Relaxed structures from a DFT study of a free-standing (101) film of 4 cation layers cut from tetragonal (P42/nmc) Hf0.5Zr0.5O2; indexed on a 3.6 × 3.6 × 5.2 Å cell, Hf and Zr in alternate planes, bare

They can include metastable forms, forms that only their symmetry keeps from distorting, and reference structures, such as a clean host or a free molecule. Many lattices were held, and may come from another functional. Learned potentials proposed many of the starting structures, and made any amorphous part.

A film (8 Hf, 32 O and 8 Zr atoms), relaxed in r2SCAN+rVV10:
48
Lattice="7.1594 0 0 3.5797 6.2971 0 0 0 24.5" pbc="T T F"
O 3.554 0.256 7.023
O 7.144 0.255 7.027
O 5.357 3.745 7.209
O 8.939 3.748 7.208
Hf 3.567 4.664 7.847
Hf 7.147 4.666 7.848
Zr 1.786 1.419 7.935
Zr 5.365 1.426 7.937
O 3.571 2.34 8.518
O 7.15 2.343 8.515
O 5.356 5.837 8.758
O 8.929 5.842 8.754
O 3.564 4.458 9.915
O 7.148 4.457 9.918
O 1.78 1.678 10.155
O 5.362 1.68 10.155
Hf 3.57 2.57 10.747
Hf 7.151 2.57 10.747
Zr 5.36 5.67 10.818
Zr 8.939 5.669 10.816
O 3.569 0.283 11.393
O 7.149 0.28 11.396
O 5.355 3.768 11.637
O 8.94 3.767 11.638
O 3.57 2.385 12.849
O 7.149 2.385 12.847
O 5.36 5.902 13.118
O 8.938 5.902 13.117
Hf 3.569 0.499 13.684
Hf 7.148 0.499 13.683
Zr 5.358 3.59 13.749
Zr 8.938 3.59 13.749
O 3.568 4.506 14.347
O 7.148 4.504 14.349
O 1.781 1.695 14.578
O 5.363 1.694 14.578
O 3.574 0.319 15.739
O 7.154 0.319 15.739
O 5.356 3.846 15.972
O 8.938 3.847 15.972
Hf 3.564 4.735 16.533
Hf 7.143 4.733 16.533
Zr 1.782 1.489 16.669
Zr 5.362 1.488 16.67
O 3.57 2.464 17.285
O 7.15 2.466 17.284
O 5.369 5.888 17.476
O 8.949 5.889 17.477
